Relaxed crystal structures

Tm3InN (Pm-3m), relaxed in PBE:
{"group": "Pm-3m", "cell": {"a": 4.73}, "sites": [["Tm", "3c", 0, 0.5, 0.5], ["In", "1a", 0, 0, 0], ["N", "1b", 0.5, 0.5, 0.5]]}

Ca3PbN (Pm-3m), relaxed in PBE:
{"group": "Pm-3m", "cell": {"a": 4.933}, "sites": [["Ca", "3c", 0, 0.5, 0.5], ["Pb", "1a", 0, 0, 0], ["N", "1b", 0.5, 0.5, 0.5]]}

Ca3BiN (Pm-3m), relaxed in PBE:
{"group": "Pm-3m", "cell": {"a": 4.912}, "sites": [["Ca", "3c", 0, 0.5, 0.5], ["Bi", "1a", 0, 0, 0], ["N", "1b", 0.5, 0.5, 0.5]]}

Nd3InN (Pm-3m), relaxed in PBE:
{"group": "Pm-3m", "cell": {"a": 5.041}, "sites": [["Nd", "3c", 0, 0.5, 0.5], ["In", "1a", 0, 0, 0], ["N", "1b", 0.5, 0.5, 0.5]]}

Nd3PbN (Pm-3m), relaxed in PBE:
{"group": "Pm-3m", "cell": {"a": 5.042}, "sites": [["Nd", "3c", 0, 0.5, 0.5], ["Pb", "1a", 0, 0, 0], ["N", "1b", 0.5, 0.5, 0.5]]}

Ca2NdPbN (P4/mmm), relaxed in PBE:
{"group": "P4/mmm", "cell": {"a": 4.904, "c": 5.067}, "sites": [["Ca", "2e", 0, 0.5, 0.5], ["Nd", "1c", 0.5, 0.5, 0], ["Pb", "1a", 0, 0, 0], ["N", "1d", 0.5, 0.5, 0.5]]}

Nd3TlN (Pm-3m), relaxed in PBE:
{"group": "Pm-3m", "cell": {"a": 5.042}, "sites": [["Nd", "3c", 0, 0.5, 0.5], ["Tl", "1a", 0, 0, 0], ["N", "1b", 0.5, 0.5, 0.5]]}

Sr3BiN (Pm-3m), relaxed in PBE:
{"group": "Pm-3m", "cell": {"a": 5.25}, "sites": [["Sr", "3c", 0, 0.5, 0.5], ["Bi", "1a", 0, 0, 0], ["N", "1b", 0.5, 0.5, 0.5]]}

La3InN (Pm-3m), relaxed in PBE:
{"group": "Pm-3m", "cell": {"a": 5.142}, "sites": [["La", "3c", 0, 0.5, 0.5], ["In", "1a", 0, 0, 0], ["N", "1b", 0.5, 0.5, 0.5]]}

La3AlN (Pm-3m), relaxed in PBE:
{"group": "Pm-3m", "cell": {"a": 5.096}, "sites": [["La", "3c", 0, 0.5, 0.5], ["Al", "1a", 0, 0, 0], ["N", "1b", 0.5, 0.5, 0.5]]}

La5Pb3N (I4/mcm), relaxed in PBE:
{"group": "I4/mcm", "cell": {"a": 8.873, "c": 14.697}, "sites": [["La", "4c", 0, 0, 0], ["La", "16l", 0.1481, 0.6481, 0.1516], ["Pb", "4a", 0, 0, 0.25], ["Pb", "8h", 0.3519, 0.8519, 0], ["N", "4b", 0, 0.5, 0.25]]}

La3TlN (Pm-3m), relaxed in PBE:
{"group": "Pm-3m", "cell": {"a": 5.142}, "sites": [["La", "3c", 0, 0.5, 0.5], ["Tl", "1a", 0, 0, 0], ["N", "1b", 0.5, 0.5, 0.5]]}
